Relaxed structures: Fm-3m SrF2(111) on R-3m RbNdS2(0001)

2 cells of SrF2(111) on 2 of RbNdS2(0001), with [10-1] along [11-20]; the film is strained by +2.8% and +2.8% in the plane and −2.3% along its normal. The learned potential PET-MAD placed the film on the substrate, for up to three pairs of terminations. DFT then relaxed up to 6 Å on each side of the interface, with the rest of the substrate held and the rest of the film rigid, and the same atoms of each slab alone.

The interface (24 F, 6 Nd, 6 Rb, 12 S and 12 Sr atoms), relaxed in r2SCAN+rVV10:
60
Lattice="-2.0979 3.6337 0 -6.2937 -3.6337 0 0 0 56" pbc="T T F"
Rb -4.227 -0.017 6.968
S -6.28 -1.2 9.008
S -2.127 -1.225 8.959
Nd -2.087 1.22 10.512
Nd -4.216 -2.43 10.585
S -4.178 0.014 12.127
S -0.024 -0.011 12.125
Rb -6.294 -1.211 14.381
Rb -2.098 -1.211 14.381
S -4.196 -2.422 16.675
S -2.098 1.211 16.675
Nd -4.196 0 18.2
Nd 0 0 18.2
S -6.294 -1.211 19.726
S -2.098 -1.211 19.726
Rb -4.196 -2.422 22.019
Rb -2.098 1.211 22.019
S -8.381 0.004 24.321
S -4.203 -0.006 24.33
Nd -4.173 2.433 25.837
Nd -6.316 -1.227 25.87
S -6.294 1.208 27.377
S -2.094 1.211 27.39
Rb -4.195 -0.003 29.289
F -4.184 2.421 31.14
F -6.144 -1.133 31.302
Sr -1.966 1.279 31.821
Sr -6.234 1.238 31.991
F -8.334 0.025 32.68
F -4.072 0.063 32.697
F -1.995 1.262 34.322
F -6.208 1.252 34.393
Sr -8.312 0.037 35.137
Sr -4.088 0.054 35.142
F -6.2 -1.166 35.922
F -4.102 2.468 35.922
F -8.3 0.046 37.612
F -4.104 0.046 37.612
Sr -6.202 -1.165 38.395
Sr -4.104 2.469 38.395
F -6.2 1.256 39.178
F -2.004 1.256 39.178
F -6.202 -1.165 40.869
F -4.104 2.469 40.869
Sr -6.202 1.257 41.652
Sr -2.006 1.257 41.652
F -8.298 0.045 42.435
F -4.102 0.045 42.435
F -6.202 1.258 44.126
F -2.007 1.258 44.126
Sr -8.296 0.051 44.91
Sr -4.1 0.051 44.91
F -6.2 -1.166 45.7
F -4.102 2.468 45.7
F -8.299 0.044 47.362
F -4.103 0.044 47.362
Sr -6.198 -1.167 48.148
Sr -4.1 2.466 48.148
F -6.2 1.253 48.901
F -2.004 1.253 48.901

The strained slab of Fm-3m SrF2(111) alone (24 F and 12 Sr atoms), relaxed in r2SCAN+rVV10:
36
Lattice="-2.0979 3.6337 0 -6.2937 -3.6337 0 0 0 32" pbc="T T F"
F -6.196 -1.173 7.121
F -4.098 2.46 7.121
Sr -6.198 1.251 7.874
Sr -2.002 1.251 7.874
F -8.296 0.04 8.663
F -4.1 0.04 8.663
F -6.198 1.251 10.321
F -2.002 1.251 10.321
Sr -8.297 0.041 11.116
Sr -4.101 0.041 11.116
F -6.198 -1.17 11.9
F -4.1 2.464 11.9
F -8.298 0.042 13.591
F -4.103 0.042 13.591
Sr -6.2 -1.169 14.373
Sr -4.102 2.465 14.373
F -6.198 1.253 15.157
F -2.002 1.253 15.157
F -6.2 -1.169 16.847
F -4.103 2.465 16.847
Sr -6.2 1.253 17.63
Sr -2.004 1.253 17.63
F -8.296 0.041 18.414
F -4.1 0.041 18.414
F -6.2 1.254 20.104
F -2.005 1.254 20.104
Sr -8.294 0.047 20.889
Sr -4.098 0.047 20.889
F -6.198 -1.17 21.678
F -4.1 2.464 21.678
F -8.297 0.04 23.34
F -4.101 0.04 23.34
Sr -6.196 -1.171 24.126
Sr -4.098 2.462 24.126
F -6.198 1.249 24.879
F -2.002 1.249 24.879
